Computed properties of Cs2SnF4I2 (I4/mmm)

Cs2SnF4I2 was derived from Rb2SnCl4I2 (I4/mmm; itself a constructed crystal) by replacing Rb by Cs, then replacing Cl by F.

The geometry is from r2SCAN (VASP, 520 eV cutoff) under symmetry constraints. Values from the hybrid HSE06 (VASP), PBEsol (GPAW) and the machine-learned potential PET-MAD-S 1.6+D3(BJ) follow a separate relaxation.

Computing times, on virtual CPUs of a shared AMD EPYC server
Method | k-points | One run
r2SCAN (VASP) | 4×4×4 | not given
r2SCAN (GPAW) | 4×4×4 | 7.5 min on 2 CPUs
PBEsol (GPAW) | 4×4×4 | 3.1 min on 2 CPUs
SCAN (GPAW) | 4×4×4 | 4.8 min on 4 CPUs
HSEsol (VASP) | 2×2×2 | not given
HSE06 (VASP) | 2×2×2 | not given
PET-MAD-S 1.6+D3(BJ) | n/a | under 1 s on 1 CPU
One run is the wall time to compute the 9-atom cell from scratch, at fixed geometry with those k-points, plus any analysis of its bands, orbitals and charges, which differs between methods. Semilocal runs correct the energies, forces and stresses of HSE06 (VASP) for a coarse k-mesh, and a single run's time leaves them out.

A machine-learned potential finds that this structure, once disturbed, distorts and gains at least 53 meV per atom. Spin-orbit coupling is left out of the properties listed below, though the crystal holds I. The formation energy's elemental references include the I2 molecule. The HSE06 k-mesh is coarse, which can put its gap about 0.05 eV off.

The crystal is tetragonal (I4/mmm). Its primitive cell in extended XYZ format, in Å:
9
Lattice="-3.791 3.791 4.6476 3.791 -3.791 4.6476 3.791 3.791 -4.6476" pbc="T T T"
F 1.418 1.418 0
F 2.373 2.373 4.648
F 2.373 -2.373 4.648
F -2.373 2.373 4.648
Cs 0 3.791 2.324
Cs 3.791 0 2.324
Sn 0 0 0
I 0 0 2.795
I 0 0 6.5

Sn has 4 F at 2.00 and 2 I at 2.80 Å.

Property | r2SCAN | HSE06 | PBEsol | PET-MAD-S 1.6+D3(BJ)
Band gap (eV) | 3.31 | 4.14 | 2.70 | n/a
Formation energy (eV/atom) | −2.346 | −2.212 | −2.178 | −2.397
Volume per atom (Å³) | 29.69 | 30.98 | 28.78 | 28.43
Harmonic-mean electron mass (m_e) | 0.502 | 0.491 | 0.466 | n/a
Harmonic-mean hole mass (m_e) | n/a | n/a | 1.41 | n/a
Highest TO phonon at Γ (cm⁻¹) | n/a | n/a | 497 | 507

In r2SCAN the gap is direct; the valence edge is mainly I p; the conduction edge is mainly Sn s and F p.

At 0 K, r2SCAN finds a vibration that is very soft or unstable.